Relaxed point defects in Mg3Ir2In2 (P63/mmc)

Each is one defect in a periodic cell, named by the atoms that it adds and removes. Nearby atoms may have rearranged, and its site needn't be the most stable one. Unless it was free, the lattice is the bulk crystal's, which may come from another functional.

One Mg vacancy (In24Ir24Mg35), relaxed in r2SCAN:
83
Lattice="8.4331 0 -8.4768 -4.2165 7.3032 -8.4768 4.2165 7.3032 8.4768" pbc="T T T"
In 4.222 7.281 -12.754
Mg 4.219 10.058 -12.141
Ir 2.624 8.137 -10.659
Ir 5.817 8.134 -10.66
In 5.936 3.44 -10.588
Ir 4.219 5.517 -10.595
In -0.016 7.75 -10.61
In 6.634 10.696 -10.527
Mg 1.797 5.931 -8.999
Mg 6.644 5.925 -9.003
In 4.223 7.457 -8.527
Mg 5.992 1.424 -7.96
Mg -1.772 8.718 -7.959
Mg 1.852 8.812 -8.009
Mg 6.594 8.808 -8.014
Mg 8.414 11.784 -7.959
Mg 4.222 4.555 -7.936
Ir 8.429 1.811 -6.364
Ir 4.216 2.45 -6.367
In 1.735 3.893 -6.356
In 6.711 3.893 -6.355
Ir -2.637 6.401 -6.381
Ir 2.69 6.437 -6.371
Ir 5.759 6.432 -6.365
In 0.029 6.877 -6.4
In 8.411 6.877 -6.388
Ir 0.032 9.733 -6.375
Ir 8.405 9.732 -6.376
In 2.553 11.18 -6.365
In 5.878 11.175 -6.379
Ir 6.867 13.682 -6.366
Ir 4.222 9.056 -6.238
Mg 2.437 1.407 -4.77
Mg 5.988 1.411 -4.774
Mg -1.758 8.711 -4.779
Mg 1.799 8.712 -4.762
Mg 10.185 8.711 -4.755
Mg 8.42 11.765 -4.76
Mg 4.235 4.467 -4.735
Mg 6.654 8.717 -4.745
Mg -0.001 11.767 -4.75
In 4.23 7.266 -4.183
Mg -0.003 2.821 -3.725
Mg -1.761 5.888 -3.741
Mg 1.778 5.878 -3.73
Mg 6.692 5.866 -3.697
Mg 10.183 5.867 -3.697
Mg 4.22 10.108 -3.682
Mg 2.432 13.19 -3.71
Mg 5.982 13.197 -3.726
Ir 1.554 0.905 -2.122
In 2.507 3.426 -2.12
Ir 8.434 4.826 -2.08
Ir 0.003 4.866 -2.118
Ir 4.258 5.468 -2.096
In 0.019 7.743 -2.135
In 8.435 7.727 -2.089
Ir 2.658 8.208 -2.105
Ir 5.787 8.216 -2.104
Ir 11.086 8.215 -2.119
In 1.707 10.731 -2.109
In 6.718 10.744 -2.09
Ir 4.219 12.17 -2.107
Ir -0.039 12.784 -2.116
In 6.021 3.393 -2.04
Mg 0.004 2.827 -0.512
Mg 1.785 5.882 -0.519
Mg 6.66 5.908 -0.502
Mg 10.206 5.91 -0.511
Mg 4.212 10.128 -0.499
Mg 2.433 13.192 -0.523
In -0.002 0.002 -0.003
In 4.216 7.298 0.01
Mg 4.235 4.479 0.527
Mg 1.773 8.712 0.525
Mg 6.654 8.723 0.525
In 1.726 3.873 2.126
Ir 2.635 6.404 2.128
Ir 5.775 6.39 2.135
In 8.43 6.865 2.101
Ir 4.221 9.109 2.126
In 2.486 11.171 2.117
In 4.2 7.294 4.245
